Relaxed structures: Fm-3m TaC(100) on Cmcm YSi(010)

10 cells of TaC(100) on 6 of YSi(010), with [010] along [102]; the film is strained by +1.5% and −2.2% in the plane and +0.3% along its normal. The learned potential PET-MAD placed the film on the substrate, for up to three pairs of terminations. DFT then relaxed up to 6 Å on each side of the interface, with the rest of the substrate held and the rest of the film rigid, and the same atoms of each slab alone.

The interface (60 C, 36 Si, 60 Ta and 36 Y atoms), relaxed in r2SCAN+rVV10:
192
Lattice="7.6737 4.2762 0 -7.6737 8.5524 0 0 0 40.32" pbc="T T F"
Y -0.968 4.282 6.551
Y 2.869 4.282 6.551
Y 6.706 4.282 6.551
Y -4.804 8.559 6.551
Y -0.968 8.559 6.551
Y 2.869 8.559 6.551
Si 0.952 2.142 7.152
Si -2.885 6.419 7.152
Si 0.952 6.419 7.152
Si 4.788 6.419 7.152
Si -2.885 10.695 7.152
Si 0.952 10.695 7.152
Si -0.965 2.14 8.729
Si 2.872 2.14 8.729
Si -4.801 6.416 8.729
Si -0.965 6.416 8.729
Si 2.872 6.416 8.729
Si -0.965 10.692 8.729
Y -2.881 4.276 9.437
Y 0.956 4.276 9.437
Y 4.793 4.276 9.437
Y -6.717 8.552 9.437
Y -2.881 8.552 9.437
Y 0.956 8.552 9.437
Y -0.959 2.138 11.731
Y 2.878 2.138 11.731
Y -4.796 6.414 11.731
Y -0.959 6.414 11.731
Y 2.878 6.414 11.731
Y -0.959 10.691 11.731
Si -2.878 4.276 12.411
Si 0.959 4.276 12.411
Si 4.796 4.276 12.411
Si -6.715 8.552 12.411
Si -2.878 8.552 12.411
Si 0.959 8.552 12.411
Si -0.959 4.276 14.007
Si 2.878 4.276 14.007
Si 6.715 4.276 14.007
Si -4.796 8.552 14.007
Si -0.959 8.552 14.007
Si 2.878 8.552 14.007
Y 0.959 2.138 14.687
Y -2.878 6.414 14.687
Y 0.959 6.414 14.687
Y 4.796 6.414 14.687
Y -2.878 10.691 14.687
Y 0.959 10.691 14.687
Y 2.875 4.235 16.992
Y -1.002 4.268 16.992
Y 6.716 4.282 17.007
Y -0.914 8.548 16.997
Y -4.785 8.586 16.989
Y 2.868 8.553 17.015
Si 0.928 2.147 17.661
Si -2.879 6.443 17.681
Si 0.96 6.368 17.685
Si 4.766 6.402 17.68
Si -2.832 10.674 17.659
Si 0.979 10.712 17.694
Si 2.898 2.135 19.192
Si -1.037 2.151 19.248
Si 2.845 6.336 19.231
Si -0.964 6.395 19.229
Si -4.773 6.49 19.229
Si -0.89 10.682 19.257
Y 0.822 4.234 20.021
Y 4.71 4.178 19.974
Y -2.742 8.541 20.015
Y -6.585 8.686 20.013
Y -2.98 4.381 20.061
Y 1.026 8.447 20.081
C 0.163 4.394 22.445
C -2.259 8.263 22.448
C -5.321 9.077 22.44
C 3.2 3.58 22.454
C -2.954 5.219 22.462
C 4.002 6.559 22.51
C 0.874 7.437 22.464
C 1.577 10.353 22.482
C -0.633 1.371 22.578
Ta -1.034 6.329 22.551
Ta -4.215 7.15 22.637
C -1.481 11.268 22.588
Ta 1.28 2.428 22.72
Ta -1.723 3.237 22.723
Ta 2.12 5.51 22.676
Ta 2.805 8.458 22.742
Ta -0.375 9.398 22.73
Ta -3.402 10.241 22.714
Ta 0.415 12.278 22.827
Ta 5.132 4.631 22.85
C -1.049 6.328 24.735
C 1.259 2.478 24.817
C -1.797 3.346 24.819
Ta 0.122 4.431 24.782
Ta -2.938 5.267 24.772
C 2.03 5.49 24.794
C -4.131 7.161 24.773
Ta 0.843 7.39 24.779
Ta -2.232 8.219 24.774
C 2.79 8.465 24.823
Ta -5.252 9.084 24.838
C -0.302 9.302 24.82
C -3.366 10.167 24.813
Ta -0.628 1.425 24.907
Ta 3.141 3.558 24.857
C 5.096 4.623 24.888
Ta 3.943 6.561 24.872
Ta 1.639 10.369 24.855
Ta -1.472 11.217 24.91
C 0.473 12.297 24.874
Ta 1.255 2.482 27.017
Ta -1.815 3.336 27.018
C 0.107 4.406 27.05
C -2.963 5.257 27.047
Ta 2.017 5.475 27.013
Ta -1.052 6.326 27.003
Ta -4.12 7.172 27.006
C 0.863 7.393 27.049
C -2.209 8.243 27.048
Ta 2.787 8.462 27.014
Ta -0.286 9.316 27.016
Ta -3.357 10.163 27.017
C -0.663 1.409 27.098
C 3.172 3.545 27.077
Ta 5.086 4.613 27.064
C 3.94 6.54 27.079
Ta -7.188 8.034 27.052
C -5.276 9.101 27.07
C 1.634 10.383 27.072
C -1.44 11.239 27.099
Ta -0.667 1.405 29.29
C 1.251 2.475 29.29
C -1.818 3.33 29.29
Ta 3.17 3.544 29.29
Ta 0.1 4.399 29.29
C 5.088 4.613 29.29
Ta -2.97 5.254 29.29
C 2.018 5.468 29.29
C -1.051 6.323 29.29
Ta 3.937 6.537 29.29
C -4.12 7.178 29.29
Ta 0.867 7.392 29.29
C -7.19 8.034 29.29
Ta -2.202 8.248 29.29
C 2.786 8.461 29.29
Ta -5.272 9.103 29.29
C -0.284 9.316 29.29
C -3.353 10.172 29.29
Ta 1.635 10.386 29.29
Ta -1.435 11.241 29.29
C -0.667 1.405 31.54
Ta 1.251 2.475 31.464
Ta -1.818 3.331 31.464
C 3.17 3.543 31.54
C 0.101 4.399 31.54
Ta 5.088 4.614 31.464
C -2.969 5.254 31.54
Ta 2.019 5.469 31.464
Ta -1.051 6.324 31.464
C 3.937 6.537 31.54
Ta -4.12 7.179 31.464
C 0.868 7.392 31.54
Ta -7.19 8.034 31.464
C -2.202 8.247 31.54
Ta 2.786 8.462 31.464
C -5.271 9.103 31.54
Ta -0.284 9.317 31.464
Ta -3.353 10.173 31.464
C 1.635 10.386 31.54
C -1.434 11.241 31.54
Ta -0.664 1.41 33.601
Ta 3.173 3.548 33.601
Ta 0.103 4.404 33.601
Ta -2.966 5.259 33.601
Ta 3.94 6.542 33.601
Ta 0.871 7.397 33.601
Ta -2.199 8.252 33.601
Ta -5.268 9.107 33.601
Ta 1.638 10.39 33.601
Ta -1.432 11.246 33.601
C 1.255 2.478 33.828
C -1.815 3.334 33.828
C 5.091 4.616 33.828
C 2.022 5.472 33.828
C -1.048 6.327 33.828
C -4.117 7.182 33.828
C -7.186 8.037 33.828
C 2.789 8.465 33.828
C -0.28 9.32 33.828
C -3.35 10.175 33.828

The strained slab of Fm-3m TaC(100) alone (60 C and 60 Ta atoms), relaxed in r2SCAN+rVV10:
120
Lattice="7.6737 4.2762 0 -7.6737 8.5524 0 0 0 25.6" pbc="T T F"
C -0.671 1.381 7.15
C 3.166 3.519 7.15
C 0.096 4.375 7.15
C -2.973 5.23 7.15
C 3.933 6.513 7.15
C 0.864 7.368 7.15
C -2.206 8.223 7.15
C -5.275 9.078 7.15
C 1.631 10.361 7.15
C -1.438 11.216 7.15
Ta 1.248 2.45 7.345
Ta -1.822 3.305 7.345
Ta 5.084 4.588 7.345
Ta 2.015 5.444 7.345
Ta -1.055 6.299 7.345
Ta -4.124 7.154 7.345
Ta 2.782 8.437 7.345
Ta -0.287 9.292 7.345
Ta -3.357 10.147 7.345
Ta 0.48 12.286 7.345
C 1.248 2.45 9.419
C -1.822 3.305 9.419
C 5.085 4.588 9.419
C 2.015 5.443 9.419
C -1.054 6.299 9.419
C -4.124 7.154 9.419
C 2.782 8.437 9.419
C -0.287 9.292 9.419
C -3.357 10.147 9.419
C 0.48 12.285 9.419
Ta -0.671 1.381 9.473
Ta 3.166 3.52 9.473
Ta 0.097 4.375 9.473
Ta -2.973 5.23 9.473
Ta 3.933 6.512 9.473
Ta 0.864 7.368 9.473
Ta -2.205 8.223 9.473
Ta -5.275 9.078 9.473
Ta 1.631 10.361 9.473
Ta -1.438 11.217 9.473
Ta 1.248 2.45 11.634
Ta -1.822 3.305 11.634
Ta 5.084 4.588 11.634
Ta 2.015 5.443 11.634
Ta -1.055 6.298 11.634
Ta -4.124 7.154 11.634
Ta 2.782 8.437 11.634
Ta -0.287 9.292 11.634
Ta -3.357 10.147 11.634
Ta 0.48 12.285 11.634
C -0.671 1.381 11.696
C 3.166 3.519 11.696
C 0.097 4.374 11.696
C -2.973 5.23 11.696
C 3.933 6.513 11.696
C 0.864 7.368 11.696
C -2.205 8.223 11.696
C -5.275 9.078 11.696
C 1.631 10.361 11.696
C -1.438 11.216 11.696
Ta -0.671 1.381 13.912
C 1.248 2.45 13.912
C -1.822 3.305 13.912
Ta 3.166 3.519 13.912
Ta 0.096 4.374 13.912
C 5.084 4.588 13.912
Ta -2.973 5.23 13.912
C 2.015 5.443 13.912
C -1.054 6.299 13.912
Ta 3.933 6.513 13.912
C -4.124 7.154 13.912
Ta 0.864 7.368 13.912
Ta -2.206 8.223 13.912
C 2.782 8.437 13.912
Ta -5.275 9.078 13.912
C -0.287 9.292 13.912
C -3.357 10.147 13.912
Ta 1.631 10.361 13.912
Ta -1.438 11.216 13.912
C 0.48 12.285 13.912
Ta 1.248 2.451 16.086
Ta -1.822 3.306 16.086
Ta 5.085 4.589 16.086
Ta 2.015 5.444 16.086
Ta -1.054 6.3 16.086
Ta -4.124 7.155 16.086
Ta 2.783 8.438 16.086
Ta -0.287 9.293 16.086
Ta -3.356 10.148 16.086
Ta 0.48 12.286 16.086
C -0.67 1.381 16.162
C 3.167 3.519 16.162
C 0.097 4.374 16.162
C -2.973 5.229 16.162
C 3.934 6.512 16.162
C 0.864 7.368 16.162
C -2.205 8.223 16.162
C -5.275 9.078 16.162
C 1.632 10.361 16.162
C -1.438 11.216 16.162
Ta -0.668 1.386 18.223
Ta 3.169 3.524 18.223
Ta 0.1 4.379 18.223
Ta -2.97 5.234 18.223
Ta 3.937 6.517 18.223
Ta 0.867 7.372 18.223
Ta -2.202 8.228 18.223
Ta -5.272 9.083 18.223
Ta 1.635 10.366 18.223
Ta -1.435 11.221 18.223
C 1.251 2.454 18.45
C -1.818 3.309 18.45
C 5.088 4.592 18.45
C 2.018 5.447 18.45
C -1.051 6.302 18.45
C -4.12 7.158 18.45
C -7.19 8.013 18.45
C 2.786 8.441 18.45
C -0.284 9.296 18.45
C -3.353 10.151 18.45
